Relaxed structures: AuMg on amorphous HfO2

The learned potential PET-MAD made the oxide and the electrode by melting and quenching. DFT then relaxed the atoms toward forces of 0.1 eV/Å.

A periodic stack of oxide and electrode (Au30Hf42Mg30O84), relaxed in r2SCAN:
186
Lattice="10.5 0 0 0 10.5 0 0 0 25.847" pbc="T T T"
O 1.778 6.264 0.03
Hf 2.947 2.106 0.125
O 3.856 3.968 0.14
O 8.494 3.681 0.346
Hf 6.487 3.144 0.546
Hf 5.603 0.061 0.62
O 1.539 8.786 0.564
Hf 5.915 7.203 0.808
O 4.376 8.908 0.802
O 10.027 5.663 1.045
O 7.143 9.075 0.967
O 4.048 6.456 1.16
Hf 10.377 3.681 1.308
O 4.852 1.947 1.4
O 2.232 0.785 1.499
Hf 0.868 7.122 1.643
Hf 0.256 10.211 1.594
O 9.797 8.357 1.699
O 7.575 6.402 1.817
O 1.949 3.406 1.867
O 10.326 1.819 2.104
Hf 3.647 4.75 2.126
O 5.625 4.296 2.169
O 7.297 2.55 2.516
O 5.664 0.006 2.666
O 8.759 10.383 2.732
O 5.742 7.878 2.941
Hf 8.011 8.489 2.942
O 2.337 8.076 2.956
Hf 4.117 9.213 3.036
O 1.347 5.752 3.206
Hf 2.033 1.71 3.349
O 9.27 4.039 3.309
Hf 7.301 4.747 3.275
Hf 5.485 1.972 3.461
O 0.883 10.414 3.574
Hf 8.894 1.62 3.653
O 3.659 3.134 3.717
O 4.113 5.766 3.904
O 3.69 0.602 4.084
O 9.54 8.05 4.331
O 0.684 2.594 4.532
O 7.444 6.285 4.52
Hf 0.435 4.533 4.603
O 7.006 1.323 4.717
O 6.059 3.814 4.653
Hf 2.545 6.963 4.653
O 7.162 8.949 4.815
O 4.011 8.42 4.905
Hf 5.786 7.361 5.147
O 9.352 0.654 5.35
Hf 0.247 9.585 5.386
Hf 4.259 4.288 5.482
O 2.148 5.077 5.656
O 9.837 5.399 5.919
O 1.16 7.671 5.888
Hf 8.786 7.161 6.122
O 1.829 10.43 6.145
Hf 7.508 10.474 6.15
O 4.71 6.067 6.344
Hf 3.663 0.532 6.424
O 3.81 2.525 6.41
O 5.484 10.177 6.611
O 6.922 7.313 6.85
O 9.161 9.103 6.775
Mg 1.029 6.012 7.229
Mg 5.885 6.038 8.015
Mg 3.784 3.048 8.423
Mg 5.573 9.727 8.618
Au 7.588 1.194 8.725
Mg 9.06 9.445 8.818
Mg 9.043 4.043 8.869
Au 9.723 6.761 8.955
Au 3.186 0.49 9.121
Au 6.387 3.689 9.228
Au 1.245 4.243 9.293
Mg 0.681 1.555 9.559
Au 4.831 7.485 10.012
Au 0.998 9.265 9.956
Au 7.374 6.036 10.44
Mg 5.283 1.669 10.542
Mg 2.307 6.478 10.468
Au 3.588 3.957 10.979
Au 9.288 8.176 11.32
Mg 3.388 9.283 11.313
Mg 6.65 8.478 11.675
Au 2.58 1.389 11.781
Mg 7.66 3.508 11.824
Mg 1.033 3.761 12.162
Mg 5.349 5.716 12.216
Au 9.467 5.462 12.277
Mg 0.401 10.147 12.47
Au 5.281 0.19 12.637
Au 1.575 7.775 12.731
Au 8.204 10.299 12.803
Au 2.936 5.316 13.349
Mg 4.524 2.927 13.468
Au 4.54 7.984 13.537
Au 0.82 1.814 14.013
Mg 9.078 7.875 14.043
Au 7.205 2.003 14.053
Mg 3.078 0.132 14.16
Au 6.647 4.626 14.486
Mg 9.278 3.789 14.658
Au 0.378 6.021 14.707
Mg 6.371 9.959 14.936
Mg 9.356 0.418 15.162
Au 1.146 9.189 15.278
Mg 2.791 6.933 15.449
Mg 1.878 3.77 15.455
Mg 5.939 6.921 15.647
Au 4.665 1.653 16.052
Au 4.328 4.571 16.099
Au 4.125 9.081 16.238
Au 8.441 6.214 16.303
Au 8.383 8.96 16.601
Au 0.243 1.957 16.772
Au 7.354 1.247 16.994
Mg 2.342 0.4 17.174
Mg 6.883 3.956 17.176
Mg 0.256 7.394 17.343
Au 10.428 4.589 17.409
Mg 2.521 5.222 17.989
Mg 6.022 9.515 17.987
Mg 9.291 0.406 18.636
O 2.656 1.298 18.918
O 6.816 4.91 18.934
Hf 8.206 6.541 19.174
Hf 1.083 2.531 19.319
O 9.988 7.52 19.3
O 7.045 8.21 19.319
O 1.926 4.337 19.738
O 5.337 10.32 19.681
O 9.897 1.867 20.068
Hf 4.032 1.169 20.329
Hf 0.807 6.259 20.261
O 4.555 3.223 20.436
O 9.504 5.322 20.453
Hf 6.207 4.42 20.714
O 8.771 10.113 20.69
O 2.924 6.321 20.863
Hf 6.705 9.399 20.881
O 2.924 9.926 21.159
O 7.233 6.124 21.252
O 2.23 2.213 21.356
O 7.676 3.348 21.443
Hf 2.991 4.23 21.521
Hf 8.671 1.535 21.613
O 0.957 7.953 21.561
O 6.72 0.833 21.73
O 5.23 8.203 21.865
Hf 3.118 8.005 21.951
O 0.956 4.962 22.142
Hf 9.921 9.068 22.173
Hf 9.055 4.756 22.325
O 4.93 5.105 22.289
O 7.872 8.461 22.421
O 4.335 1.238 22.455
O 0.306 0.404 22.575
Hf 2.49 0.532 22.824
O 9.662 2.91 22.92
Hf 6.563 7.086 23.046
O 8.434 0.69 23.574
Hf 5.992 1.148 23.647
O 2.963 3.946 23.61
O 7.492 5.298 23.588
O 2.618 6.695 23.582
O 2.883 9.197 23.713
Hf 1.353 5.164 24.145
O 9.875 5.597 24.093
O 9.823 8.73 24.073
Hf 10.265 1.567 24.309
O 5.899 3.104 24.314
Hf 4.791 4.798 24.309
O 6.227 9.777 24.388
O 1.732 1.229 24.575
O 5.006 6.953 24.576
O 4.299 0.947 25.033
O 7.544 7.464 24.986
Hf 8.216 9.522 24.966
O 0.654 3.342 25.316
Hf 3.015 7.875 25.299
Hf 8.396 5.685 25.529
O 7.016 1.272 25.723
O 9.704 0.316 25.813
O 6.326 5.188 25.805

A periodic stack of oxide and electrode (Au30Hf42Mg30O84), relaxed in r2SCAN:
186
Lattice="10.5 0 0 0 10.5 0 0 0 26.1603" pbc="T T T"
O 4.55 9.187 0.011
O 0.014 1.952 0.147
Hf 1.14 0.236 0.336
Hf 0.888 3.809 0.255
O 8.368 0.397 0.465
Hf 7.178 3.532 0.477
Hf 4.51 5.586 0.609
O 0.27 8.935 0.56
O 2.787 7.298 0.678
O 7.007 8.799 0.703
O 6.625 5.434 0.815
O 9.018 7.147 0.818
Hf 3.772 2.6 1.179
O 5.389 1.149 1.252
Hf 0.765 7.133 1.339
Hf 7.206 7.109 1.827
O 2.467 10.062 1.801
O 1.939 3.124 1.938
O 9.963 3.678 1.931
O 5.116 7.083 1.907
Hf 4.04 8.795 1.94
Hf 9.095 1.707 1.975
O 0.32 0.608 2.241
O 4.353 4.375 2.198
O 7.269 2.873 2.407
O 0.787 5.814 2.869
O 7.86 0.37 3.145
O 0.128 8.229 3.129
Hf 6.028 1.294 3.242
O 4.13 2.133 3.241
O 4.954 9.889 3.392
Hf 0.747 3.757 3.546
O 7.731 5.732 3.472
O 2.829 8.097 3.512
O 7.122 8.19 3.522
Hf 1.228 9.862 3.541
O 9.423 2.411 4.052
Hf 4.317 3.961 4.202
Hf 8.091 3.938 4.464
O 2.512 4.742 4.48
Hf 10.231 6.724 4.527
O 6.188 3.08 4.687
O 4.943 5.895 4.744
Hf 8.101 9.602 4.731
O 10.132 10.316 4.723
O 1.259 2.295 4.943
O 9.972 4.757 4.876
Hf 2.972 6.742 4.917
O 2.639 10.428 5.031
Hf 6.809 6.786 5.075
O 6.216 0.578 5.217
O 8.763 7.725 5.4
Hf 4.621 9.682 5.412
O 1.204 7.025 5.703
Hf 9.787 1.441 5.931
O 4.029 2.915 6.045
O 7.522 5.227 6.032
O 6.41 8.645 5.978
Hf 2.507 1.534 6.239
O 3.826 7.998 6.246
O 8.213 2.739 6.36
O 8.475 -0.001 6.538
Hf 5.889 2.134 6.59
O 4.331 0.558 6.943
O 0.805 1.278 7.303
Mg 8.154 4.314 7.684
Mg 7.32 9.347 7.685
Mg 3.797 7.912 8.205
Mg 4.445 0.386 8.967
Au 5.923 3.528 9.036
Au 7.021 1.021 9.161
Mg 0.828 1.079 9.263
Mg 6.341 6.092 9.535
Mg 1.287 6.401 9.625
Au 0.436 3.827 9.683
Au 9.093 5.995 9.769
Au 5.817 8.716 9.806
Au 2.006 9.143 9.845
Mg 3.331 3.961 10.112
Au 3.851 6.624 10.495
Mg 9.954 8.543 10.672
Au 9.13 1.613 10.78
Au 2.965 1.378 10.886
Mg 8.126 4 11.425
Mg 5.487 2.071 11.514
Mg 7.41 10.086 11.557
Au 7.415 7.431 11.726
Au 5.562 4.722 11.779
Mg 3.994 9.262 11.877
Au 0.71 0.107 12.078
Mg 0.863 2.866 12.168
Au 1.806 7.201 12.273
Mg 9.782 6.272 12.585
Au 3.276 3.833 13.19
Au 9.373 8.968 13.316
Mg 8.908 1.24 13.573
Mg 4.454 6.445 13.623
Au 6.251 0.703 13.719
Au 3.279 1.008 13.652
Au 7.269 5.632 13.868
Au 9.7 3.93 14.007
Mg 1.541 9.065 14.175
Mg 5.783 3.37 14.351
Mg 1.46 5.619 14.38
Mg 7.037 8.306 14.507
Au 4.367 9.018 14.554
Mg 1.634 2.61 15.224
Au 9.497 6.703 15.363
Au 9.396 2.088 16.04
Mg 5.184 0.722 16.21
Au 3.333 4.996 16.157
Au 2.436 0.115 16.252
Mg 8.042 4.626 16.334
Au 8.123 10.223 16.489
Mg 3.364 7.681 16.668
Au 0.592 8.455 16.746
Au 5.941 8.585 16.952
Au 5.686 3.249 17.054
Mg 0.859 5.884 17.354
Au 5.778 5.926 17.54
Mg 0.138 0.384 17.744
Au 0.664 3.21 17.757
Mg 8.379 7.709 17.773
Mg 7.689 1.853 18.163
Mg 3.319 2.763 18.155
O 1.218 6.379 19.34
O 3.505 1.401 19.588
O 3.365 4.308 19.605
O 9.116 7.483 19.591
O 0.457 10.366 19.618
Hf 0.585 8.277 19.785
Hf 1.512 4.53 20.028
O 7.329 2.006 20.059
Hf 4.958 5.264 20.366
O 4.627 7.214 20.351
Hf 5.295 1.423 20.595
Hf 1.869 0.812 20.693
O 2.324 9.08 20.751
O 5.888 9.926 20.841
O 9.3 4.449 20.885
O 1.043 2.67 21.036
O 5.42 3.339 21.148
O 6.921 5.472 21.23
Hf 8.801 6.539 21.325
Hf 4.232 8.829 21.301
Hf 7.544 3.367 21.55
O 0.003 7.836 21.692
O 3.758 0.557 21.936
O 1.629 4.98 22.016
O 7.364 7.773 22.22
O 9.166 10.093 22.208
O 4.318 5.464 22.354
Hf 7.309 9.848 22.425
O 6.506 1.475 22.475
Hf 0.014 3.752 22.536
O 1.293 0.521 22.646
O 8.928 2.59 22.98
O 9.529 5.555 23.078
Hf 6.066 6.331 23.226
O 4.675 8.268 23.166
Hf 0.214 9.286 23.182
O 6.627 4.258 23.435
O 3.567 2.952 23.576
Hf 2.789 5.014 23.714
Hf 2.94 1.01 23.836
Hf 5.539 2.664 23.891
O 2.086 6.862 23.996
O 1.007 3.702 24.285
O 9.739 7.949 24.378
O 7.403 9.815 24.406
O 4.82 0.7 24.471
O 7.313 6.665 24.711
O 2.155 9.671 24.661
O 10.11 0.006 24.798
O 4.565 6.204 24.809
Hf 3.393 8.042 24.831
Hf 8.956 1.788 25.004
Hf 9.13 5.98 24.968
O 6.944 1.951 25.223
O 8.834 3.992 25.441
O 2.616 1.582 25.894
Hf 8.853 9.006 25.885
Hf 6.136 10.477 25.909
O 5.168 3.513 25.98
O 2.837 4.481 26.04
O 0.392 5.734 26.129

A periodic stack of oxide and electrode (Au30Hf42Mg30O84), relaxed in r2SCAN:
186
Lattice="10.5 0 0 0 10.5 0 0 0 25.7948" pbc="T T T"
Hf 5.82 1.763 0.053
Hf 8.426 4.736 0.132
Hf 8.54 9.574 0.171
Hf 5.739 6.877 0.446
O 2.158 0.489 0.648
O 9.923 8.086 0.818
O 4.674 0.194 0.888
O 6.958 8.626 0.992
O 1.754 5.661 1.055
O 7.346 0.797 1.177
O 1.96 8.226 1.178
O 7.262 5.878 1.441
O 4.415 8.114 1.498
O 0.117 2.531 1.624
O 2.681 3.282 1.581
O 4.401 5.541 1.627
O 9.805 10.458 1.647
O 9.738 5.217 1.689
O 5.009 2.453 1.889
O 7.948 3.349 2.081
Hf 3.189 1.154 2.295
Hf 2.997 6.909 2.415
Hf 6.125 9.919 2.434
Hf 8.853 1.583 2.465
Hf 0.86 4.232 2.451
Hf 0.276 8.798 2.589
Hf 4.482 3.978 3.047
Hf 8.115 5.068 3.132
O 1.672 10.185 3.161
O 1.14 7.095 3.429
O 4.418 10.488 3.469
O 7.543 0.466 3.642
O 2.605 4.952 3.559
O 6.101 4.971 3.767
O 6.171 8.603 3.853
O 2.499 2.15 3.992
O 9.878 4.124 4.028
O 9.438 8.814 4.106
O 10.042 1.412 4.255
O 3.558 7.5 4.264
O 4.861 2.857 4.741
O 7.98 6.146 4.896
Hf 1.44 0.501 5.003
Hf 4.693 9.035 5.102
Hf 8.72 0.079 5.285
Hf 2.126 6.324 5.294
O 3.948 5.155 5.75
Hf 5.944 5.709 5.737
Hf 3.018 3.266 5.761
Hf 9.004 7.534 5.847
Hf 10.126 3.12 5.851
O 1.222 4.585 5.935
O 8.127 1.938 5.971
O 2.831 9.926 5.976
O 0.453 7.227 6.092
O 0.059 10.119 6.161
O 1.279 2.116 6.251
Hf 6.017 2.086 6.314
O 5.586 7.606 6.325
O 8.011 9.148 6.442
O 5.517 10.487 6.384
O 6.433 4.072 6.735
O 3.989 2.203 7.043
Mg 1.326 8.9 7.182
Mg 3.827 0.335 7.658
Mg 0.445 5.778 7.704
Mg 6.489 8.91 7.657
Au 2.93 6.898 7.946
Au 8.395 6.518 8.404
Mg 7.427 3.974 8.458
Au 10.032 3.325 8.801
Au 6.398 1.455 9.056
Mg 8.957 0.835 9.476
Au 2.056 4.63 9.549
Au 10.372 8.143 9.512
Au 2.23 9.905 9.566
Au 4.564 8.205 9.671
Mg 1.721 1.921 10.045
Au 4.267 2.859 10.094
Mg 4.617 5.501 10.339
Au 6.799 9.564 10.361
Mg 10.027 5.489 10.632
Mg 2.121 7.222 10.635
Au 7.312 5.554 10.858
Au 0.241 10.379 11.427
Mg 4.373 0.534 11.497
Mg 6.651 2.907 11.473
Mg 10.006 2.61 11.739
Mg 8.91 8.366 11.812
Mg 5.863 7.604 12.017
Mg 2.505 4.131 12.109
Au 8.094 0.586 12.235
Au 3.38 6.601 12.904
Au 1.985 1.612 12.989
Au 5.589 4.756 13.124
Au 0.622 6.039 13.094
Mg 1.569 8.7 13.272
Mg 8.416 5.638 13.521
Au 8.224 3.018 13.728
Au 5.846 1.392 13.854
Mg 10.068 0.551 14.127
Au 9.518 8.02 14.403
Mg 7.163 9.649 14.408
Mg 0.309 3.691 14.461
Mg 3.823 2.966 14.556
Au 5.282 7.746 14.588
Mg 3.771 10.389 14.696
Au 4.446 5.327 15.704
Mg 6.589 3.613 15.838
Au 1.39 9.694 15.79
Au 1.713 1.972 16.021
Mg 7.383 7.23 16.236
Mg 3.04 7.602 16.223
Au 9.007 2.131 16.357
Au 9.109 5.064 16.365
Au 1.546 5.194 16.424
Au 9.084 9.847 16.555
Au 4.49 1.414 16.931
Mg 0.022 7.374 17.029
Au 5.426 9.146 16.956
Mg 3.562 3.742 17.541
Mg 7.083 0.741 17.795
Mg 0.277 3.142 18.102
Hf 0.824 10.052 18.553
O 0.322 8.091 18.893
O 1.225 1.652 19.192
O 2.715 9.858 19.221
O 3.436 3.623 19.507
Hf 4.576 9.069 19.585
O 7.521 1.012 19.705
O 4.922 0.526 19.85
Hf 3.167 1.541 19.821
O 8.471 6.067 19.834
O 9.88 3.261 19.856
O 6.657 8.855 19.936
O 10.057 0.005 20.059
O 6.725 3.601 20.117
O 4.869 6.856 20.052
Hf 3.587 5.322 20.559
O 1.784 5.982 20.611
Hf 0.089 7.077 20.617
Hf 6.846 7.038 20.698
Hf 8.416 4.304 20.756
Hf 8.241 10.022 20.836
Hf 6.1 1.88 20.933
Hf 0.115 1.814 21.095
O 8.747 8.018 21.412
O 2.029 0.767 21.5
O 4.148 2.128 21.641
O 0.915 8.409 21.765
O 4.015 9.086 21.804
O 6.652 0.172 21.994
O 9.175 0.765 22.243
O 1.447 3.163 22.203
O 7.225 5.452 22.156
O 9.938 5.772 22.211
O 4.384 4.884 22.281
O 9.335 3.216 22.352
O 6.526 7.843 22.594
O 6.676 2.797 22.719
Hf 2.175 9.54 22.665
Hf 2.876 1.982 23.246
Hf 5.519 9.508 23.22
Hf 8.427 6.965 23.29
Hf 0.345 4.369 23.455
Hf 5.864 4.545 23.543
Hf 8.298 1.914 23.677
O 1.312 0.703 23.846
O 3.772 0.051 23.945
O 1.819 5.55 24.346
O 8.731 8.607 24.261
O 6.635 0.497 24.494
O 1.959 8.448 24.458
O 4.365 2.888 24.626
O 7.168 5.949 24.68
O 1.773 3.052 24.78
O 9.664 3.298 24.821
O 9.741 5.948 24.757
O 4.991 8.348 24.846
O 9.328 0.772 25.044
O 4.701 5.505 24.984
O 7.057 3.308 25.195
Hf 0.88 7.063 25.526
Hf 0.611 1.523 25.605
Hf 3.091 4.449 25.64
Hf 3.408 9.307 25.784
